Relaxed surfaces of TiGeSi (Cmcm)

Miller indices refer to the conventional cell with roughly a = 3.6 Å, b = 14.1 Å, c = 3.6 Å. A slab's termination, or an adsorbate's site, needn't be the most stable one. Unless it was free, the lattice is the bulk crystal's, which may come from another functional.

A (010) slab with H added as an adsorbate (16 Ge, 1 H, 16 Si and 16 Ti atoms), relaxed in RPBE with the first 24 atoms held:
49
Lattice="0 7.3172 0 -7.2485 -3.6586 0 0 0 27.0765" pbc="T T F"
Ge -3.624 0.915 6.143
Ge 0 0.915 6.143
Ge -3.624 4.573 6.143
Ge 0 4.573 6.143
Ti -5.436 -0.915 6.756
Ti -1.812 -0.915 6.756
Ti -5.436 2.744 6.756
Ti -1.812 2.744 6.756
Si -5.436 -2.744 8.737
Si -3.624 -0.915 8.735
Si -5.436 0.915 8.737
Si -1.812 0.915 8.737
Si -3.624 2.744 8.735
Si 0 2.744 8.735
Si -1.812 4.573 8.737
Si 0 6.403 8.735
Ti -3.624 0.915 10.759
Ti 0 0.915 10.759
Ti -3.624 4.573 10.759
Ti 0 4.573 10.759
Ge -5.436 -0.915 11.365
Ge -1.812 -0.915 11.365
Ge -5.436 2.744 11.365
Ge -1.812 2.744 11.365
Ge -5.436 0.917 13.219
Ge -1.813 0.912 13.219
Ge -5.436 4.571 13.219
Ge -1.813 4.575 13.219
Ti -3.631 -0.915 13.807
Ti -3.617 2.744 13.807
Ti 0 2.744 13.802
Ti 0 6.403 13.811
Si -5.437 -0.915 15.844
Si -1.819 -0.915 15.838
Si -3.624 0.915 15.841
Si -5.43 2.744 15.838
Si -1.811 2.744 15.844
Si -3.624 4.573 15.841
Si 0 0.911 15.854
Si 0 4.577 15.854
Ti -5.439 0.919 17.816
Ti -1.81 0.91 17.816
Ti -5.439 4.569 17.816
Ti -1.81 4.578 17.816
Ge -3.644 -0.915 18.402
Ge -3.604 2.744 18.402
Ge 0 6.403 18.444
Ge 0 2.744 18.926
H 0 2.744 20.505

A (010) slab with H added as an adsorbate (16 Ge, 1 H, 16 Si and 16 Ti atoms), relaxed in RPBE with the first 24 atoms held:
49
Lattice="0 7.3172 0 -7.2485 -3.6586 0 0 0 27.0765" pbc="T T F"
Ge -3.624 0.915 6.143
Ge 0 0.915 6.143
Ge -3.624 4.573 6.143
Ge 0 4.573 6.143
Ti -5.436 -0.915 6.756
Ti -1.812 -0.915 6.756
Ti -5.436 2.744 6.756
Ti -1.812 2.744 6.756
Si -5.436 -2.744 8.737
Si -3.624 -0.915 8.735
Si -5.436 0.915 8.737
Si -1.812 0.915 8.737
Si -3.624 2.744 8.735
Si 0 2.744 8.735
Si -1.812 4.573 8.737
Si 0 6.403 8.735
Ti -3.624 0.915 10.759
Ti 0 0.915 10.759
Ti -3.624 4.573 10.759
Ti 0 4.573 10.759
Ge -5.436 -0.915 11.365
Ge -1.812 -0.915 11.365
Ge -5.436 2.744 11.365
Ge -1.812 2.744 11.365
Ge -5.43 0.912 13.214
Ge -1.806 0.911 13.218
Ge -5.433 4.573 13.217
Ge -1.808 4.573 13.211
Ti -3.619 -0.917 13.824
Ti -7.241 2.736 13.82
Ti -3.618 2.743 13.819
Ti 0.001 2.748 13.818
Si -7.242 -2.742 15.844
Si -5.436 -0.912 15.843
Si -1.806 -0.907 15.847
Si -7.231 0.912 15.85
Si -5.427 2.742 15.844
Si -1.812 2.741 15.849
Si -3.623 0.909 15.856
Si -3.617 4.571 15.851
Ti -5.462 -2.755 17.796
Ti -5.442 0.915 17.845
Ti -1.808 0.884 17.805
Ti -1.835 4.541 17.875
Ge -7.236 -0.937 18.4
Ge -3.654 -0.918 18.418
Ge -0.015 6.37 18.418
Ge -3.586 2.787 18.58
H -2.512 3.851 19.548

A (010) slab with N added as an adsorbate (16 Ge, 1 N, 16 Si and 16 Ti atoms), relaxed in RPBE with the first 24 atoms held:
49
Lattice="0 7.3172 0 -7.2485 -3.6586 0 0 0 27.0765" pbc="T T F"
Ge -3.624 0.915 6.143
Ge 0 0.915 6.143
Ge -3.624 4.573 6.143
Ge 0 4.573 6.143
Ti -5.436 -0.915 6.756
Ti -1.812 -0.915 6.756
Ti -5.436 2.744 6.756
Ti -1.812 2.744 6.756
Si -5.436 -2.744 8.737
Si -3.624 -0.915 8.735
Si -5.436 0.915 8.737
Si -1.812 0.915 8.737
Si -3.624 2.744 8.735
Si 0 2.744 8.735
Si -1.812 4.573 8.737
Si 0 6.403 8.735
Ti -3.624 0.915 10.759
Ti 0 0.915 10.759
Ti -3.624 4.573 10.759
Ti 0 4.573 10.759
Ge -5.436 -0.915 11.365
Ge -1.812 -0.915 11.365
Ge -5.436 2.744 11.365
Ge -1.812 2.744 11.365
Ge -5.436 -2.744 13.225
Ge -5.436 0.915 13.225
Ge -1.812 0.917 13.22
Ge -1.812 4.571 13.22
Ti -7.247 -0.915 13.815
Ti -3.628 -0.915 13.802
Ti -7.244 2.744 13.802
Ti -3.626 2.744 13.815
Si -1.812 -0.915 15.789
Si -1.812 2.744 15.837
Si -7.246 -2.744 15.861
Si -5.438 -0.915 15.861
Si -7.246 0.915 15.861
Si -3.627 0.915 15.861
Si -5.434 2.744 15.861
Si -3.627 4.573 15.861
Ti -5.436 -2.744 17.836
Ti -5.436 0.915 17.836
Ti -1.812 0.858 17.824
Ti -1.812 4.63 17.824
Ge -3.603 2.744 18.409
Ge -0.021 2.744 18.409
Ge -3.736 -0.915 18.889
Ge -7.137 2.744 18.889
N -1.812 -0.915 18.997

A (010) slab (16 Ge, 16 Si and 16 Ti atoms), relaxed in RPBE with the first 24 atoms held:
48
Lattice="0 7.3172 0 -7.2485 -3.6586 0 0 0 27.0765" pbc="T T F"
Ge -3.624 0.915 6.143
Ge 0 0.915 6.143
Ge -3.624 4.573 6.143
Ge 0 4.573 6.143
Ti -5.436 -0.915 6.756
Ti -1.812 -0.915 6.756
Ti -5.436 2.744 6.756
Ti -1.812 2.744 6.756
Si -5.436 -2.744 8.737
Si -3.624 -0.915 8.735
Si -5.436 0.915 8.737
Si -1.812 0.915 8.737
Si -3.624 2.744 8.735
Si 0 2.744 8.735
Si -1.812 4.573 8.737
Si 0 6.403 8.735
Ti -3.624 0.915 10.759
Ti 0 0.915 10.759
Ti -3.624 4.573 10.759
Ti 0 4.573 10.759
Ge -5.436 -0.915 11.365
Ge -1.812 -0.915 11.365
Ge -5.436 2.744 11.365
Ge -1.812 2.744 11.365
Ge -5.436 -2.744 13.218
Ge -5.436 0.915 13.218
Ge -1.812 0.915 13.218
Ge -1.812 4.573 13.218
Ti -7.248 -0.915 13.835
Ti -3.624 -0.915 13.835
Ti -3.625 2.744 13.835
Ti 0 6.403 13.835
Si -5.436 -0.915 15.855
Si -1.812 -0.915 15.854
Si -3.624 0.914 15.861
Si 0 0.914 15.861
Si -5.437 2.744 15.855
Si -1.812 2.744 15.857
Si -3.624 4.574 15.861
Si 0 4.574 15.861
Ti -5.436 -2.744 17.842
Ti -5.436 0.915 17.842
Ti -1.812 0.914 17.842
Ti -1.812 4.574 17.842
Ge -3.624 2.744 18.438
Ge 0 2.744 18.438
Ge -3.625 -0.915 18.45
Ge -7.248 2.744 18.45
